Relaxed structures: P-3m1 Li2CeN2(0001) on R-3m Tl2O(0001)

1 cell of Li2CeN2(0001) on 1 of Tl2O(0001), with [1-210] along [1-210]; the film is strained by −1.6% and −1.6% in the plane and +1.1% along its normal. The learned potential PET-MAD placed the film on the substrate, for up to three pairs of terminations. DFT then relaxed up to 6 Å on each side of the interface, with the rest of the substrate held and the rest of the film rigid, and the same atoms of each slab alone.

The interface (5 Ce, 10 Li, 10 N, 4 O and 8 Tl atoms), relaxed in r2SCAN+rVV10:
37
Lattice="3.5125 0 0 -1.7563 3.0419 0 0 0 64" pbc="T T F"
Tl 1.756 1.011 6.687
O 1.75 3.038 8.195
Tl 0 2.027 9.71
Tl 0 0 13.051
O 0 2.028 14.566
Tl 1.756 1.014 16.076
Tl 0 0 19.424
O 0 2.028 20.933
Tl 1.756 1.014 22.448
Tl 0.007 2.01 25.72
O 1.762 0.996 27.248
Tl 1.759 3.024 28.727
Li 1.764 0.986 31.233
N 0.01 1.998 32.157
Ce 1.763 3.013 33.409
N 1.762 0.985 34.675
Li 0.006 1.998 35.572
Li 1.762 0.984 36.721
N 0.005 1.999 37.626
Ce 1.762 3.012 38.886
N 1.762 0.984 40.145
Li 0.005 1.999 41.05
Li 1.762 0.984 42.207
N 0.005 1.999 43.112
Ce 1.762 3.012 44.371
N 1.762 0.984 45.631
Li 0.005 1.999 46.536
Li 1.762 0.984 47.693
N 0.005 1.999 48.597
Ce 1.762 3.012 49.857
N 1.762 0.984 51.116
Li 0.005 1.999 52.022
Li 1.763 0.984 53.116
N 0.009 2.001 54.026
Ce 1.762 3.02 55.273
N 1.765 0.986 56.545
Li 0.008 2.003 57.414

The slab of R-3m Tl2O(0001) alone (4 O and 8 Tl atoms), relaxed in r2SCAN+rVV10:
12
Lattice="3.5125 0 0 -1.7563 3.0419 0 0 0 35.84" pbc="T T F"
Tl 1.756 1.011 6.856
O 1.75 3.038 8.364
Tl 0 2.027 9.879
Tl 0 0 13.22
O 0 2.028 14.735
Tl 1.756 1.014 16.244
Tl 0 0 19.593
O 0 2.028 21.102
Tl 1.756 1.014 22.617
Tl 0.003 2.029 25.959
O 1.752 1.016 27.474
Tl 0.003 0.004 28.984

The strained slab of P-3m1 Li2CeN2(0001) alone (5 Ce, 10 Li and 10 N atoms), relaxed in r2SCAN+rVV10:
25
Lattice="3.5125 0 0 -1.7563 3.0419 0 0 0 40.32" pbc="T T F"
Li 1.763 0.978 7.066
N 0.007 1.993 7.939
Ce 1.763 3.006 9.209
N 1.763 0.978 10.47
Li 0.006 1.992 11.371
Li 1.762 0.979 12.512
N 0.005 1.993 13.417
Ce 1.762 3.007 14.677
N 1.762 0.979 15.936
Li 0.005 1.993 16.841
Li 1.762 0.979 17.998
N 0.005 1.993 18.903
Ce 1.762 3.007 20.162
N 1.762 0.979 21.421
Li 0.005 1.993 22.327
Li 1.762 0.979 23.483
N 0.005 1.993 24.388
Ce 1.762 3.007 25.648
N 1.762 0.979 26.907
Li 0.005 1.993 27.812
Li 1.763 0.978 28.907
N 0.009 1.995 29.816
Ce 1.762 3.014 31.064
N 1.765 0.98 32.336
Li 0.008 1.998 33.205

The interface (5 Ce, 10 Li, 10 N, 4 O and 8 Tl atoms), relaxed in r2SCAN+rVV10:
37
Lattice="3.5125 0 0 -1.7563 3.0419 0 0 0 64" pbc="T T F"
Tl 1.757 1.016 6.606
O 3.508 0.001 8.112
Tl 0.001 2.033 9.629
Tl 1.756 1.014 13.062
O 0 0 14.571
Tl 0 2.028 16.086
Tl 0 0 19.423
O 0 2.028 20.938
Tl 1.756 1.014 22.447
Tl -1.71 3.012 25.784
O 0.05 1.996 27.305
Tl 1.803 0.983 28.787
Li 0.064 1.983 31.305
N -1.69 2.996 32.226
Ce 1.821 0.969 33.48
N 0.064 1.982 34.746
Li -1.691 2.996 35.643
Li 0.065 1.982 36.791
N -1.691 2.997 37.696
Ce 1.821 0.968 38.955
N 0.065 1.982 40.215
Li -1.691 2.997 41.12
Li 0.065 1.982 42.276
N -1.691 2.997 43.181
Ce 1.821 0.968 44.441
N 0.065 1.982 45.7
Li -1.691 2.997 46.606
Li 0.065 1.982 47.762
N -1.691 2.997 48.667
Ce 1.821 0.968 49.926
N 0.065 1.982 51.186
Li -1.691 2.997 52.091
Li 0.066 1.982 53.185
N -1.688 2.999 54.095
Ce 1.821 0.976 55.343
N 0.068 1.984 56.614
Li -1.689 3.002 57.484

The slab of R-3m Tl2O(0001) alone (4 O and 8 Tl atoms), relaxed in r2SCAN+rVV10:
12
Lattice="3.5125 0 0 -1.7563 3.0419 0 0 0 35.84" pbc="T T F"
Tl 1.757 1.016 6.779
O 3.508 0.001 8.285
Tl 0.001 2.033 9.802
Tl 1.756 1.014 13.235
O 0 0 14.744
Tl 0 2.028 16.259
Tl 0 0 19.596
O 0 2.028 21.111
Tl 1.756 1.014 22.62
Tl -1.744 3.03 26.029
O 0.012 2.015 27.536
Tl 1.77 1.001 29.051
